Relaxed point defects in ScHf5N4 (C2/m)

Each is one defect in a periodic cell, named by the atoms that it adds and removes. Nearby atoms may have rearranged, and its site needn't be the most stable one. Unless it was free, the lattice is the bulk crystal's, which may come from another functional.

One interstitial Si atom (Hf40N32Sc8Si), relaxed in r2SCAN with the lattice free:
81
Lattice="1.5779 -6.4599 -6.334 -1.5779 -6.4599 6.334 -13.7364 0 -0.0591" pbc="T T T"
N -10.032 -6.474 -5.926
Hf -7.747 -6.464 -5.454
N -5.578 -6.467 -4.766
Hf -10.557 -4.848 -4.47
Hf -10.381 -8.072 -4.368
Hf -3.419 -6.477 -4.334
Si -8.285 -4.848 -3.699
Hf -6.034 -8.102 -3.198
Hf 0.743 -6.462 -3.19
Hf -5.93 -4.848 -3.167
Hf -8.651 -9.686 -2.119
Hf -1.834 -8.069 -2.075
Hf -1.83 -4.848 -2.055
Hf -8.603 -6.509 -1.969
Hf -8.603 -3.187 -1.969
N -6.485 -9.689 -1.633
N 0.35 -8.072 -1.63
N -6.447 -6.477 -1.582
N 0.337 -4.848 -1.616
N -6.447 -3.219 -1.582
Hf -11.266 -11.308 -1.1
Hf -11.254 -8.073 -1.061
Hf -11.254 -1.623 -1.061
Hf -4.367 -9.693 -1.02
Hf -4.355 -6.471 -0.987
Hf -11.263 -4.848 -1.048
Hf -4.355 -3.226 -0.987
N -9.019 -11.308 -0.596
N -2.169 -9.688 -0.558
N -9.029 -8.081 -0.552
N -9.029 -1.615 -0.552
N -2.152 -6.461 -0.539
N -9.014 -4.848 -0.517
N -2.152 -3.235 -0.539
Sc -6.834 -11.308 -0.065
Sc -0.03 -9.671 -0.068
Sc -6.835 -8.092 -0.007
Sc -0.001 -6.459 -0.025
Sc -6.839 -4.848 0.033
Sc -0.001 -3.238 -0.025
Sc -6.835 -1.604 -0.007
N -11.61 -9.682 0.408
N -4.703 -11.308 0.482
N -4.682 -8.079 0.49
N -11.574 -6.462 0.45
N -4.678 -4.848 0.498
N -11.574 -3.234 0.45
N -4.682 -1.617 0.49
Hf -2.509 -11.308 0.923
Hf -9.325 -9.693 0.88
Hf -2.474 -8.072 0.954
Hf -9.35 -6.472 0.986
Hf -2.469 -4.848 0.97
Hf -9.35 -3.224 0.986
Hf -2.474 -1.624 0.954
N -0.472 -11.308 1.542
N -14.105 -8.073 1.507
N -14.095 -4.848 1.517
N -14.105 -1.623 1.507
N -7.156 -9.689 1.568
N -7.194 -6.47 1.586
N -7.194 -3.227 1.586
Hf -4.997 -9.68 2
Hf -11.959 -8.084 1.966
Hf -5.013 -6.462 2.021
Hf -11.937 -4.848 1.966
Hf -5.013 -3.234 2.021
Hf -0.835 -9.694 3.144
Hf -7.612 -8.054 3.136
Hf -0.792 -6.467 3.146
Hf -7.619 -4.848 3.139
Hf -0.792 -3.229 3.146
Hf -10.229 -6.47 4.215
Hf -3.412 -8.087 4.259
Hf -3.408 -4.848 4.255
N -1.228 -8.084 4.704
N -8.063 -6.467 4.701
N -1.24 -4.848 4.697
Hf -5.945 -6.463 5.314
N -3.747 -6.468 5.776
Sc -1.608 -6.485 6.266
